Relaxed point defects in BaZnGeSe4 (Ama2)

Each is one defect in a periodic cell, named by the atoms that it adds and removes. Nearby atoms may have rearranged, and its site needn't be the most stable one. Unless it was free, the lattice is the bulk crystal's, which may come from another functional.

Zn in place of one Ge atom (Ba8Ge7Se32Zn9, charge -1, atomic moments summing to 0.6 μB), relaxed in r2SCAN:
56
Lattice="0 -11.0968 -6.4979 0 11.0968 -6.4979 11.3972 0 -6.4979" pbc="T T T"
Zn 8.57 -1.685 -16.745
Ge 8.561 2.451 -16.263
Se 6.731 2.717 -14.763
Se 10.365 2.707 -14.734
Se 8.547 -4.907 -14.51
Se 8.507 -1.143 -14.408
Zn 8.561 -7.218 -13.49
Zn 8.546 3.886 -13.491
Ge 8.521 -3.093 -13.03
Ba 5.6 0.045 -13.035
Ba 11.376 -0.01 -13.016
Ge 8.58 8.004 -13.031
Se 10.347 -2.853 -11.521
Se 6.706 -2.831 -11.513
Se 6.755 8.244 -11.519
Se 10.396 8.263 -11.516
Se 1.158 2.865 -11.417
Se 4.539 2.868 -11.419
Se 8.59 -10.457 -11.25
Se 2.85 -0.64 -11.252
Se 8.506 0.642 -11.253
Se 2.852 -4.366 -11.231
Se 8.567 -6.699 -11.147
Se 8.533 4.4 -11.147
Zn 8.533 -1.682 -10.248
Zn 2.851 1.626 -10.184
Ba 5.636 -5.554 -9.753
Ge 2.852 -2.458 -9.797
Ge 8.538 2.452 -9.767
Ba 0.041 5.527 -9.776
Ba 5.664 5.528 -9.772
Ba 0.071 -5.553 -9.749
Se 1.027 -2.673 -8.295
Se 4.68 -2.673 -8.299
Se 10.373 2.713 -8.273
Se 1.028 8.403 -8.333
Se 4.677 8.406 -8.335
Se 6.737 2.709 -8.231
Se 2.855 -6.137 -8.134
Se 2.85 -10.091 -7.989
Se 8.559 -4.904 -8.016
Se 2.852 4.92 -7.971
Se 8.588 -1.142 -7.91
Se 2.849 1.122 -7.855
Zn 2.853 -3.96 -7.084
Zn 2.853 7.302 -7.041
Zn 2.851 -8.032 -6.739
Ba 0.099 -11.053 -6.539
Ba 5.72 -0.01 -6.517
Ge 2.851 3.092 -6.508
Se 1.03 2.819 -5.01
Se 4.674 2.82 -5.014
Se 2.85 -0.694 -4.887
Se 2.853 -4.415 -4.709
Zn 2.851 1.573 -3.763
Ge 2.852 -2.457 -3.356

Ge in place of one Se atom (Ba8Ge9Se31Zn8, charge -2), relaxed in r2SCAN:
56
Lattice="0 -11.0968 -6.4979 0 11.0968 -6.4979 11.3972 0 -6.4979" pbc="T T T"
Zn 8.517 -1.707 -16.787
Ge 8.523 2.46 -16.241
Ba 11.385 -5.713 -16.127
Se 6.681 2.712 -14.766
Se 10.331 2.715 -14.722
Se 8.525 -4.966 -14.472
Se 8.513 -1.18 -14.463
Se 10.903 -8.169 -13.76
Zn 8.499 3.909 -13.489
Zn 8.658 -7.304 -13.38
Ge 8.535 -3.114 -13.061
Ge 8.51 8.013 -13.058
Ba 5.667 0.029 -13.016
Ba 11.337 -0.022 -13.042
Ba 0.083 -0.071 -12.924
Se 10.356 -2.853 -11.551
Se 6.716 -2.838 -11.552
Se 6.676 8.285 -11.564
Se 4.556 2.768 -11.454
Se 10.326 8.172 -11.521
Se 8.46 0.634 -11.384
Se 2.857 -0.704 -11.26
Se 8.54 -10.453 -11.238
Se 2.78 -4.439 -11.23
Se 8.56 4.449 -11.2
Se 8.496 -6.663 -11.065
Zn 2.412 1.668 -10.446
Zn 8.545 -1.57 -10.332
Ba 5.684 -5.54 -9.879
Ge 2.818 -2.52 -9.806
Ge 9.003 2.416 -9.766
Ba 5.747 5.388 -9.815
Ba 11.303 -5.442 -9.637
Se 1.011 -2.773 -8.281
Se 4.657 -2.713 -8.311
Se 6.99 2.677 -8.256
Se 4.717 8.345 -8.328
Se 1.097 8.462 -8.33
Se 3.04 -6.187 -8.17
Se 8.434 -4.874 -8.056
Se 2.771 1.156 -8.025
Se 2.801 4.902 -8.029
Se 2.881 -9.944 -7.947
Se 8.601 -1.131 -7.944
Zn 2.872 -3.984 -7.059
Zn 2.87 7.243 -7.053
Ba 5.725 0.077 -6.67
Ge 2.803 -7.931 -6.557
Ge 2.775 3.051 -6.588
Ge 0.846 -7.817 -5.175
Se 4.613 2.82 -5.092
Se 0.987 2.779 -5.022
Se 2.888 -0.668 -4.865
Se 2.825 -4.447 -4.692
Zn 2.852 1.612 -3.78
Ge 2.918 -2.469 -3.372

Ge in place of one Se atom (Ba8Ge9Se31Zn8, charge -1, atomic moments summing to 0.5 μB), relaxed in r2SCAN:
56
Lattice="0 -11.0968 -6.4979 0 11.0968 -6.4979 11.3972 0 -6.4979" pbc="T T T"
Zn 8.531 -1.699 -16.784
Ge 8.523 2.449 -16.23
Ba 11.3 5.617 -16.143
Se 6.684 2.701 -14.754
Se 10.338 2.706 -14.721
Se 8.538 -4.959 -14.494
Se 8.515 -1.18 -14.458
Se 10.899 -8.052 -13.765
Zn 8.511 3.876 -13.46
Zn 8.599 -7.252 -13.366
Ge 8.535 -3.12 -13.068
Ba 5.679 -0.005 -13.037
Ba 11.301 -0.02 -13.013
Ge 8.509 7.997 -13.049
Se 6.708 -2.858 -11.569
Se 10.351 -2.875 -11.549
Se 4.592 2.806 -11.511
Se 10.34 8.201 -11.538
Se 6.689 8.27 -11.543
Se 8.434 0.628 -11.358
Se 2.761 -0.635 -11.3
Se 8.56 -10.451 -11.241
Se 2.79 -4.38 -11.226
Se 8.572 4.396 -11.16
Se 8.498 -6.661 -11.041
Zn 8.53 -1.596 -10.349
Zn 2.774 1.667 -10.313
Ba 5.691 -5.519 -9.844
Ge 2.789 -2.453 -9.813
Ba 5.771 5.422 -9.789
Ge 8.975 2.375 -9.713
Ba 11.383 5.444 -9.693
Se 0.999 -2.743 -8.279
Se 4.634 -2.659 -8.332
Se 4.689 8.348 -8.348
Se 1.065 8.417 -8.345
Se 3.011 -6.17 -8.171
Se 6.963 2.679 -8.228
Se 2.873 -9.972 -7.964
Se 8.456 -4.905 -8.026
Se 8.544 -1.163 -7.962
Se 2.77 1.15 -7.961
Se 2.817 4.896 -8.032
Zn 2.864 -3.933 -7.067
Zn 2.865 7.234 -7.062
Ge 2.827 -7.951 -6.637
Ba 11.386 -0.092 -6.583
Ba 5.732 0.064 -6.608
Ge 2.8 3.079 -6.554
Ge 0.864 -7.972 -5.225
Se 4.627 2.832 -5.057
Se 0.996 2.791 -5.019
Se 2.858 -0.685 -4.862
Se 2.832 -4.471 -4.718
Zn 2.85 1.607 -3.796
Ge 2.885 -2.494 -3.384

Ge in place of one Ba atom (Ba7Ge9Se32Zn8, charge +1, atomic moments summing to 0.7 μB), relaxed in r2SCAN:
56
Lattice="0 -11.0968 -6.4979 0 11.0968 -6.4979 11.3972 0 -6.4979" pbc="T T T"
Zn 8.772 -1.579 -16.76
Ge 8.66 2.494 -16.312
Se 6.798 2.632 -14.825
Se 10.428 2.735 -14.745
Se 8.545 -4.889 -14.572
Se 8.534 -1.108 -14.421
Zn 8.484 -7.137 -13.484
Zn 8.573 3.821 -13.476
Ge 8.542 -3.089 -13.07
Ge 8.636 8.035 -13.081
Ge 11.122 -10.263 -13.009
Ba 5.599 -0.018 -13.041
Se 6.724 -2.852 -11.55
Se 0.879 2.728 -11.589
Se 10.443 8.236 -11.55
Se 10.355 -2.862 -11.546
Se 4.524 2.814 -11.541
Se 8.83 -10.385 -11.371
Se 2.715 -0.717 -11.363
Se 6.912 8.306 -11.433
Se 8.582 -6.634 -11.152
Se 2.868 -4.422 -11.184
Se 8.519 0.61 -11.248
Se 8.583 4.33 -11.115
Zn 8.542 -1.709 -10.251
Zn 2.793 1.496 -10.31
Ba 5.697 -5.582 -9.768
Ge 2.845 -2.452 -9.82
Ba 5.688 5.531 -9.823
Ge 8.513 2.379 -9.741
Se 1.035 -2.729 -8.291
Se 4.669 -2.716 -8.294
Se 4.67 8.371 -8.314
Se 6.714 2.712 -8.227
Se 10.358 2.723 -8.164
Se 1.063 8.414 -8.221
Se 2.824 -6.214 -8.011
Se 8.532 -4.937 -7.973
Se 2.879 4.877 -8.029
Se 2.586 -10.026 -7.915
Se 8.655 -1.121 -7.937
Se 2.869 1.1 -7.944
Zn 2.848 -3.866 -7.02
Zn 2.852 7.196 -7.023
Ge 2.753 -8.065 -6.601
Ge 2.868 3.052 -6.567
Ba 0.019 -0.024 -6.524
Ba 5.754 -0.036 -6.533
Se 1.03 2.829 -5.067
Se 4.651 2.787 -5.004
Se 2.878 -0.67 -4.794
Se 2.845 -4.414 -4.692
Zn 2.799 1.618 -3.756
Ge 2.82 -2.465 -3.3
Ba 0.048 5.535 -3.299
Ba 0.011 -5.503 -3.228

Ge in place of one Zn atom (Ba8Ge9Se32Zn7, charge +2), relaxed in r2SCAN:
56
Lattice="0 -11.0968 -6.4979 0 11.0968 -6.4979 11.3972 0 -6.4979" pbc="T T T"
Zn 8.575 -1.705 -16.777
Ge 8.575 2.437 -16.297
Se 6.731 2.701 -14.806
Se 10.389 2.686 -14.781
Se 8.575 -4.942 -14.513
Se 8.589 -1.184 -14.444
Zn 8.547 -7.251 -13.513
Zn 8.552 3.847 -13.515
Ba 5.799 -0.03 -13.123
Ge 8.558 -3.12 -13.05
Ba 11.325 -0.011 -12.976
Ge 8.538 7.977 -13.049
Se 6.717 -2.853 -11.567
Se 10.383 8.242 -11.573
Se 10.362 -2.863 -11.526
Se 6.737 8.237 -11.521
Se 1.08 2.747 -11.419
Se 4.621 2.747 -11.419
Se 8.574 -10.477 -11.264
Se 8.521 0.619 -11.263
Se 8.594 -6.72 -11.181
Se 2.847 -4.313 -11.178
Se 2.846 -0.61 -11.24
Se 8.497 4.377 -11.182
Zn 8.528 -1.706 -10.278
Ge 2.85 1.595 -10.278
Ba 5.736 -5.534 -9.811
Ge 8.519 2.438 -9.799
Ba 11.358 5.564 -9.811
Ba 11.342 -5.487 -9.71
Ge 2.847 -2.471 -9.681
Ba 5.751 5.609 -9.709
Se 6.709 2.686 -8.277
Se 10.367 2.701 -8.315
Se 1.034 8.437 -8.29
Se 4.666 8.437 -8.295
Se 1.019 -2.709 -8.221
Se 4.679 -2.708 -8.227
Se 2.851 -6.187 -7.97
Se 8.519 -4.941 -8.015
Se 2.847 1.185 -7.972
Se 2.847 4.96 -8.035
Se 2.849 -9.978 -7.93
Se 8.504 -1.183 -7.946
Zn 2.851 7.297 -7.029
Zn 2.85 -3.842 -6.945
Ge 2.851 -8.039 -6.605
Ba 11.294 -0.028 -6.626
Ba 5.768 -0.012 -6.479
Ge 2.849 3.219 -6.51
Se 1.036 2.85 -5.051
Se 4.666 2.851 -5.057
Se 2.849 -0.599 -4.79
Se 2.847 -4.403 -4.636
Zn 2.852 1.696 -3.77
Ge 2.849 -2.422 -3.315
